Relaxed structures: Fm-3m Au(111) on P-43m Cu3NbS4(110)

17 cells of Au(111) on 3 of Cu3NbS4(110), with [2-31] along [1-10]; the film is strained by +2.4% and −1.1% in the plane and −0.9% along its normal. The learned potential PET-MAD placed the film on the substrate, for up to three pairs of terminations. DFT then relaxed up to 6 Å on each side of the interface, with the rest of the substrate held and the rest of the film rigid, and the same atoms of each slab alone.

The interface (Au85Cu45Nb15S60), relaxed in r2SCAN+rVV10:
205
Lattice="0 7.7043 0 -16.3433 0 0 0 0 44.8" pbc="T T F"
S -12.168 4.192 7.087
S -6.721 4.192 7.087
S -1.273 4.192 7.087
Cu -13.378 5.982 7.527
Cu -7.93 5.982 7.527
Cu -2.482 5.982 7.527
Nb -13.607 3.847 8.909
Nb -8.159 3.847 8.909
Nb -2.711 3.847 8.909
S -14.985 2.036 8.977
S -9.537 2.036 8.977
S -4.089 2.036 8.977
Cu -16.331 3.936 9.012
Cu -10.883 3.936 9.012
Cu -5.435 3.936 9.012
S -14.944 5.806 9.084
S -9.496 5.806 9.084
S -4.048 5.806 9.084
S -12.309 3.815 10.83
S -6.861 3.815 10.83
S -1.413 3.815 10.83
S -12.284 0.001 10.947
S -6.837 0.001 10.947
S -1.389 0.001 10.947
Cu -13.678 1.929 10.88
Cu -8.23 1.929 10.88
Cu -2.782 1.929 10.88
Cu -13.577 5.737 10.936
Cu -8.129 5.737 10.936
Cu -2.681 5.737 10.936
Nb -13.619 0 12.829
Cu -10.896 0 12.829
Nb -8.172 0 12.829
Cu -5.448 0 12.829
Nb -2.724 0 12.829
Cu 0 0 12.829
S -14.954 1.887 12.829
S -9.506 1.887 12.829
S -4.059 1.887 12.829
S -14.954 5.817 12.829
S -9.506 5.817 12.829
S -4.059 5.817 12.829
S -12.285 0 14.717
S -6.837 0 14.717
S -1.389 0 14.717
Cu -13.619 1.926 14.755
Cu -8.172 1.926 14.755
Cu -2.724 1.926 14.755
S -12.285 3.852 14.794
S -6.837 3.852 14.794
S -1.389 3.852 14.794
Cu -13.619 5.778 14.755
Cu -8.172 5.778 14.755
Cu -2.724 5.778 14.755
S -14.954 1.965 16.681
S -9.506 1.965 16.681
S -4.059 1.965 16.681
Nb -13.619 3.852 16.681
Cu -10.896 3.852 16.681
Nb -8.172 3.852 16.681
Cu -5.448 3.852 16.681
Nb -2.724 3.852 16.681
Cu 0 3.852 16.681
S -14.954 5.74 16.681
S -9.506 5.74 16.681
S -4.059 5.74 16.681
S -12.285 0 18.646
S -6.837 0 18.646
S -1.389 0 18.646
Cu -13.619 1.926 18.608
Cu -8.172 1.926 18.608
Cu -2.724 1.926 18.608
S -12.285 3.852 18.569
S -6.837 3.852 18.569
S -1.389 3.852 18.569
Cu -13.619 5.778 18.608
Cu -8.172 5.778 18.608
Cu -2.724 5.778 18.608
Nb -13.619 0 20.534
Cu -10.896 0 20.534
Nb -8.172 0 20.534
Cu -5.448 0 20.534
Nb -2.724 0 20.534
Cu 0 0 20.534
S -14.954 1.887 20.534
S -9.506 1.887 20.534
S -4.059 1.887 20.534
S -14.954 5.817 20.534
S -9.506 5.817 20.534
S -4.059 5.817 20.534
S -12.279 0.004 22.417
S -1.39 0.005 22.422
S -12.323 3.816 22.439
S -1.423 3.852 22.438
Cu -8.133 5.746 22.431
Cu -13.576 5.755 22.45
S -6.829 7.703 22.417
Cu -13.665 1.922 22.458
Cu -8.176 1.941 22.467
Cu -2.764 1.929 22.464
S -6.841 3.845 22.501
Cu -2.714 5.77 22.46
Cu -10.837 3.804 24.159
Cu -16.264 3.917 24.161
S -9.551 5.735 24.247
S -14.973 2.011 24.342
Cu -5.393 3.894 24.286
S -9.457 1.985 24.368
S -4.042 2.006 24.381
Nb -13.567 3.811 24.413
Nb -2.671 3.836 24.403
Nb -8.142 3.858 24.437
S -14.848 5.776 24.376
S -4.011 5.757 24.388
S -12.054 3.879 26.144
S -1.158 4.092 26.132
S -6.694 4.129 26.207
Cu -2.84 5.745 26.323
Cu -13.667 5.903 26.28
Cu -8.699 5.997 26.251
Au -9.335 0.144 27.985
Au -12.252 7.373 28.046
Au -15.114 7.02 28.116
Au -6.442 0.631 28.182
Au -3.51 1.087 28.157
Au -11.191 2.269 28.18
Au -8.388 2.803 28.245
Au -4.503 6.166 28.248
Au -0.59 1.586 28.262
Au -14.096 1.925 28.256
Au -5.409 3.215 28.265
Au -2.648 3.816 28.295
Au -15.902 4.276 28.28
Au -10.197 5.173 28.277
Au -1.597 6.688 28.317
Au -13.117 4.667 28.43
Au -7.355 5.706 28.359
Au -10.828 0.761 30.542
Au -13.683 0.311 30.602
Au -7.97 1.237 30.595
Au -5.08 1.688 30.6
Au -2.194 2.166 30.595
Au -15.639 2.62 30.616
Au -12.734 3.002 30.622
Au -9.897 3.499 30.579
Au -7.012 3.953 30.59
Au -4.144 4.437 30.593
Au -1.24 4.891 30.59
Au -14.713 5.354 30.629
Au -11.788 5.782 30.628
Au -8.938 6.248 30.643
Au -6.032 6.689 30.628
Au -0.231 7.607 30.615
Au -3.151 7.159 30.653
Au -4.718 0.048 32.938
Au -1.834 0.501 32.938
Au -15.293 0.954 32.938
Au -12.409 1.408 32.938
Au -9.525 1.861 32.938
Au -6.641 2.314 32.938
Au -3.756 2.767 32.938
Au -0.872 3.22 32.938
Au -14.332 3.674 32.938
Au -11.447 4.127 32.938
Au -8.563 4.58 32.938
Au -5.679 5.033 32.938
Au -2.795 5.486 32.938
Au -16.254 5.939 32.938
Au -13.37 6.393 32.938
Au -10.486 6.846 32.938
Au -7.602 7.299 32.938
Au -9.195 0.207 35.287
Au -6.311 0.66 35.287
Au -3.427 1.113 35.287
Au -0.543 1.567 35.287
Au -14.002 2.02 35.287
Au -11.118 2.473 35.287
Au -8.233 2.926 35.287
Au -5.349 3.379 35.287
Au -2.465 3.833 35.287
Au -15.925 4.286 35.287
Au -13.04 4.739 35.287
Au -10.156 5.192 35.287
Au -7.272 5.645 35.287
Au -4.388 6.098 35.287
Au -1.504 6.552 35.287
Au -14.963 7.005 35.287
Au -12.079 7.458 35.287
Au -13.674 0.36 37.69
Au -10.79 0.813 37.69
Au -7.906 1.266 37.69
Au -5.022 1.72 37.69
Au -2.138 2.173 37.69
Au -15.597 2.626 37.69
Au -12.713 3.079 37.69
Au -9.829 3.532 37.69
Au -6.945 3.986 37.69
Au -4.061 4.439 37.69
Au -1.176 4.892 37.69
Au -14.636 5.345 37.69
Au -11.752 5.798 37.69
Au -8.867 6.252 37.69
Au -5.983 6.705 37.69
Au -3.099 7.158 37.69
Au -0.215 7.611 37.69

The strained slab of Fm-3m Au(111) alone (Au85), relaxed in r2SCAN+rVV10:
85
Lattice="0 7.7043 0 -16.3433 0 0 0 0 23.04" pbc="T T F"
Au -9.309 0.17 6.834
Au -6.425 0.622 6.834
Au -3.54 1.075 6.833
Au -0.656 1.529 6.833
Au -14.116 1.981 6.833
Au -11.231 2.435 6.833
Au -8.347 2.889 6.833
Au -5.463 3.341 6.833
Au -2.579 3.794 6.833
Au -16.038 4.248 6.833
Au -13.154 4.701 6.833
Au -10.27 5.154 6.834
Au -7.385 5.608 6.834
Au -4.5 6.06 6.833
Au -1.617 6.513 6.833
Au -15.077 6.967 6.833
Au -12.193 7.42 6.833
Au -13.756 0.325 9.2
Au -10.872 0.778 9.2
Au -7.988 1.232 9.2
Au -5.103 1.685 9.2
Au -2.219 2.138 9.2
Au -15.678 2.591 9.2
Au -12.794 3.045 9.2
Au -9.91 3.497 9.2
Au -7.025 3.951 9.2
Au -4.141 4.404 9.2
Au -1.258 4.857 9.2
Au -14.717 5.311 9.2
Au -11.833 5.763 9.2
Au -8.949 6.217 9.2
Au -6.064 6.67 9.2
Au -3.18 7.123 9.2
Au -0.296 7.577 9.2
Au -4.743 0.036 11.525
Au -1.859 0.489 11.525
Au -15.318 0.942 11.525
Au -12.434 1.395 11.525
Au -9.55 1.848 11.525
Au -6.665 2.302 11.525
Au -3.781 2.755 11.525
Au -0.897 3.208 11.525
Au -14.356 3.661 11.525
Au -11.472 4.114 11.525
Au -8.588 4.567 11.525
Au -5.704 5.021 11.525
Au -2.82 5.474 11.525
Au -16.279 5.927 11.525
Au -13.395 6.38 11.525
Au -10.511 6.833 11.525
Au -7.627 7.287 11.525
Au -9.22 0.195 13.873
Au -6.336 0.648 13.873
Au -3.451 1.101 13.873
Au -0.567 1.554 13.873
Au -14.027 2.007 13.873
Au -11.142 2.461 13.873
Au -8.258 2.914 13.873
Au -5.374 3.367 13.873
Au -2.49 3.82 13.873
Au -15.949 4.273 13.873
Au -13.065 4.726 13.873
Au -10.181 5.18 13.873
Au -7.297 5.633 13.873
Au -4.413 6.086 13.873
Au -1.529 6.539 13.873
Au -14.988 6.992 13.873
Au -12.104 7.446 13.873
Au -13.699 0.348 16.276
Au -10.815 0.801 16.276
Au -7.931 1.254 16.276
Au -5.047 1.707 16.276
Au -2.163 2.16 16.276
Au -15.622 2.614 16.276
Au -12.738 3.067 16.276
Au -9.854 3.52 16.276
Au -6.969 3.973 16.276
Au -4.085 4.426 16.276
Au -1.201 4.88 16.276
Au -14.66 5.333 16.276
Au -11.776 5.786 16.276
Au -8.892 6.239 16.276
Au -6.008 6.692 16.276
Au -3.124 7.146 16.276
Au -0.24 7.599 16.276
